Relaxed surfaces of Zr4Ni2N (Fd-3m)

Miller indices refer to the conventional cell with roughly a = 12.3 Å. A slab's termination, or an adsorbate's site, needn't be the most stable one. Unless it was free, the lattice is the bulk crystal's, which may come from another functional.

A (110) slab (8 N, 16 Ni and 32 Zr atoms), relaxed in RPBE with the first 28 atoms held:
56
Lattice="8.7003 0 0 0 12.3041 0 0 0 22.1304" pbc="T T F"
Zr 4.933 1.538 9.092
Zr 8.117 1.538 9.092
Ni 2.175 5.724 9.07
Ni 6.525 6.58 9.07
Zr 0.583 10.766 9.092
Zr 3.767 10.766 9.092
Zr 2.175 3.076 9.675
N 6.525 3.076 9.675
N 2.175 9.228 9.675
Zr 6.525 9.228 9.675
Ni 2.175 0.428 10.28
Zr 4.933 4.614 10.258
Zr 8.117 4.614 10.258
Zr 0.583 7.69 10.258
Zr 3.767 7.69 10.258
Ni 6.525 11.876 10.28
Zr 0 0 11.85
Zr 4.35 0 11.85
Zr 6.525 2.362 11.85
Ni 0.605 2.648 11.85
Ni 3.745 2.648 11.85
Zr 2.175 5.438 11.85
N 0 6.152 11.85
N 4.35 6.152 11.85
Zr 6.525 6.866 11.85
Ni 4.955 9.656 11.85
Ni 8.095 9.656 11.85
Zr 2.175 9.942 11.85
Zr 2.175 0.692 7.56
Zr 6.525 3.707 7.593
Zr 0 6.152 7.586
Zr 4.35 6.152 7.586
Zr 2.175 8.597 7.593
Zr 6.525 11.612 7.56
N 0 0 7.672
N 4.35 0 7.672
Ni 0.524 3.59 7.758
Ni 3.826 3.59 7.758
Ni 4.874 8.714 7.758
Ni 8.177 8.714 7.758
Zr 4.938 4.631 13.481
Zr 8.112 4.631 13.481
Zr 0.588 7.673 13.481
Zr 3.762 7.673 13.481
Ni 2.175 0.264 13.582
Ni 6.525 12.04 13.582
Zr 2.175 2.882 13.879
Zr 6.525 9.422 13.879
N 6.525 3.116 14.093
N 2.175 9.188 14.093
Ni 2.175 5.485 14.395
Ni 6.525 6.819 14.395
Zr 4.963 1.617 14.477
Zr 8.088 1.617 14.477
Zr 0.613 10.687 14.477
Zr 3.737 10.687 14.477

A (110) slab (8 N, 16 Ni and 32 Zr atoms), relaxed in RPBE with the first 28 atoms held:
56
Lattice="8.7003 0 0 0 12.3041 0 0 0 22.1304" pbc="T T F"
Zr 2.175 0.692 6.31
Zr 6.525 3.707 6.343
Zr 0 6.152 6.336
Zr 4.35 6.152 6.336
Zr 2.175 8.597 6.343
Zr 6.525 11.612 6.31
N 0 0 6.422
N 4.35 0 6.422
Ni 0.524 3.59 6.508
Ni 3.826 3.59 6.508
Ni 4.874 8.714 6.508
Ni 8.177 8.714 6.508
Zr 4.933 1.538 7.842
Zr 8.117 1.538 7.842
Ni 2.175 5.724 7.82
Ni 6.525 6.58 7.82
Zr 0.583 10.766 7.842
Zr 3.767 10.766 7.842
Zr 2.175 3.076 8.425
N 6.525 3.076 8.425
N 2.175 9.228 8.425
Zr 6.525 9.228 8.425
Ni 2.175 0.428 9.03
Zr 4.933 4.614 9.008
Zr 8.117 4.614 9.008
Zr 0.583 7.69 9.008
Zr 3.767 7.69 9.008
Ni 6.525 11.876 9.03
Ni 0.456 2.68 10.531
Ni 3.894 2.68 10.531
Ni 4.806 9.624 10.531
Ni 8.244 9.624 10.531
Zr 6.525 2.364 10.588
Zr 2.175 5.428 10.627
N 0 6.152 10.613
N 4.35 6.152 10.613
Zr 6.525 6.876 10.627
Zr 2.175 9.94 10.588
Zr 0 0 10.686
Zr 4.35 0 10.686
Zr 4.937 4.644 12.238
Zr 8.114 4.644 12.238
Zr 0.587 7.66 12.238
Zr 3.763 7.66 12.238
Ni 2.175 0.141 12.414
Zr 2.175 2.746 12.377
Zr 6.525 9.558 12.377
Ni 6.525 12.163 12.414
N 6.525 3.161 12.872
N 2.175 9.143 12.872
Ni 2.175 5.347 13.136
Ni 6.525 6.957 13.136
Zr 4.963 1.671 13.294
Zr 8.088 1.671 13.294
Zr 0.613 10.633 13.294
Zr 3.737 10.633 13.294

A (110) slab with O added as an adsorbate (8 N, 16 Ni, 1 O and 32 Zr atoms), relaxed in RPBE with the first 28 atoms held:
57
Lattice="8.7003 0 0 0 12.3041 0 0 0 22.1304" pbc="T T F"
Zr 4.963 1.617 6.403
Zr 8.088 1.617 6.403
Zr 0.613 10.687 6.403
Zr 3.737 10.687 6.403
Ni 2.175 5.485 6.485
Ni 6.525 6.819 6.485
N 6.525 3.116 6.788
N 2.175 9.188 6.788
Zr 2.175 2.882 7.001
Zr 6.525 9.422 7.001
Ni 2.175 0.264 7.299
Ni 6.525 12.04 7.299
Zr 4.938 4.631 7.399
Zr 8.112 4.631 7.399
Zr 0.588 7.673 7.399
Zr 3.762 7.673 7.399
Zr 0 0 9.03
Zr 4.35 0 9.03
Zr 6.525 2.362 9.03
Ni 0.605 2.648 9.03
Ni 3.745 2.648 9.03
Zr 2.175 5.438 9.03
N 0 6.152 9.03
N 4.35 6.152 9.03
Zr 6.525 6.866 9.03
Ni 4.955 9.656 9.03
Ni 8.095 9.656 9.03
Zr 2.175 9.942 9.03
Ni 2.175 0.317 10.625
Ni 6.525 11.887 10.603
Zr 4.895 4.634 10.663
Zr 8.155 4.634 10.663
Zr 0.581 7.666 10.682
Zr 3.769 7.666 10.682
Zr 2.175 2.917 11.083
Zr 6.525 9.259 11.098
N 6.525 3.107 11.222
N 2.175 9.206 11.209
Ni 2.175 5.637 11.686
Zr 0.547 10.766 11.793
Zr 3.803 10.766 11.793
Zr 4.923 1.557 11.855
Zr 8.127 1.557 11.855
Ni 6.525 6.43 12.059
Ni 5.004 8.505 12.975
Ni 8.047 8.505 12.975
Ni 0.697 3.604 13.066
Ni 3.654 3.604 13.066
Zr 6.525 3.895 13.213
N 4.365 12.276 13.233
N 8.686 12.276 13.233
Zr 2.175 8.617 13.304
Zr 6.525 11.583 13.311
Zr 2.175 0.641 13.351
Zr 0.467 6.085 13.568
Zr 3.883 6.085 13.568
O 2.175 6.908 14.561

A (110) slab with O added as an adsorbate (8 N, 16 Ni, 1 O and 32 Zr atoms), relaxed in RPBE with the first 28 atoms held:
57
Lattice="8.7003 0 0 0 12.3041 0 0 0 22.1304" pbc="T T F"
Zr 2.175 0.692 6.31
Zr 6.525 3.707 6.343
Zr 0 6.152 6.336
Zr 4.35 6.152 6.336
Zr 2.175 8.597 6.343
Zr 6.525 11.612 6.31
N 0 0 6.422
N 4.35 0 6.422
Ni 0.524 3.59 6.508
Ni 3.826 3.59 6.508
Ni 4.874 8.714 6.508
Ni 8.177 8.714 6.508
Zr 4.933 1.538 7.842
Zr 8.117 1.538 7.842
Ni 2.175 5.724 7.82
Ni 6.525 6.58 7.82
Zr 0.583 10.766 7.842
Zr 3.767 10.766 7.842
Zr 2.175 3.076 8.425
N 6.525 3.076 8.425
N 2.175 9.228 8.425
Zr 6.525 9.228 8.425
Ni 2.175 0.428 9.03
Zr 4.933 4.614 9.008
Zr 8.117 4.614 9.008
Zr 0.583 7.69 9.008
Zr 3.767 7.69 9.008
Ni 6.525 11.876 9.03
Ni 0.486 2.696 10.516
Ni 3.823 2.668 10.516
Ni 4.829 9.627 10.534
Ni 8.219 9.651 10.534
Zr 6.517 2.375 10.592
Zr 2.17 5.427 10.628
N 4.345 6.129 10.639
N 8.688 6.165 10.605
Zr 6.519 6.868 10.625
Zr 2.181 9.944 10.584
Zr 0.03 0.03 10.653
Zr 4.363 0.01 10.696
Zr 8.099 4.651 12.229
Zr 0.59 7.681 12.233
Zr 3.773 7.671 12.236
Zr 4.879 4.604 12.323
Ni 6.586 12.099 12.329
Ni 2.175 0.188 12.378
Zr 6.519 9.519 12.426
Zr 2.17 2.829 12.523
N 6.594 3.122 12.842
N 2.175 9.175 12.858
Ni 1.899 5.566 13.145
Ni 6.398 6.913 13.139
Zr 8.143 1.632 13.273
Zr 0.605 10.668 13.266
Zr 3.724 10.656 13.282
Zr 5.051 1.671 13.351
O 3.819 3.282 13.72

A (110) slab (8 N, 16 Ni and 32 Zr atoms), relaxed in RPBE with the first 28 atoms held:
56
Lattice="8.7003 0 0 0 12.3041 0 0 0 22.1304" pbc="T T F"
Zr 4.963 1.617 6.403
Zr 8.088 1.617 6.403
Zr 0.613 10.687 6.403
Zr 3.737 10.687 6.403
Ni 2.175 5.485 6.485
Ni 6.525 6.819 6.485
N 6.525 3.116 6.788
N 2.175 9.188 6.788
Zr 2.175 2.882 7.001
Zr 6.525 9.422 7.001
Ni 2.175 0.264 7.299
Ni 6.525 12.04 7.299
Zr 4.938 4.631 7.399
Zr 8.112 4.631 7.399
Zr 0.588 7.673 7.399
Zr 3.762 7.673 7.399
Zr 0 0 9.03
Zr 4.35 0 9.03
Zr 6.525 2.362 9.03
Ni 0.605 2.648 9.03
Ni 3.745 2.648 9.03
Zr 2.175 5.438 9.03
N 0 6.152 9.03
N 4.35 6.152 9.03
Zr 6.525 6.866 9.03
Ni 4.955 9.656 9.03
Ni 8.095 9.656 9.03
Zr 2.175 9.942 9.03
Ni 2.175 0.403 10.612
Zr 4.92 4.624 10.64
Zr 8.131 4.624 10.64
Zr 0.569 7.681 10.638
Zr 3.782 7.681 10.638
Ni 6.525 11.904 10.614
Zr 2.175 3.016 11.13
Zr 6.525 9.292 11.129
N 6.525 3.109 11.214
N 2.175 9.196 11.212
Zr 4.916 1.539 11.815
Zr 8.135 1.539 11.815
Zr 0.565 10.769 11.814
Zr 3.785 10.769 11.814
Ni 2.175 5.737 11.871
Ni 6.525 6.572 11.872
Ni 0.584 3.617 13.085
Ni 3.766 3.617 13.085
Ni 4.935 8.69 13.083
Ni 8.115 8.69 13.083
N 0 0.001 13.232
N 4.35 0.001 13.232
Zr 2.175 0.694 13.337
Zr 6.525 3.715 13.283
Zr 4.352 6.153 13.339
Zr 8.699 6.153 13.339
Zr 2.175 8.591 13.277
Zr 6.525 11.612 13.338
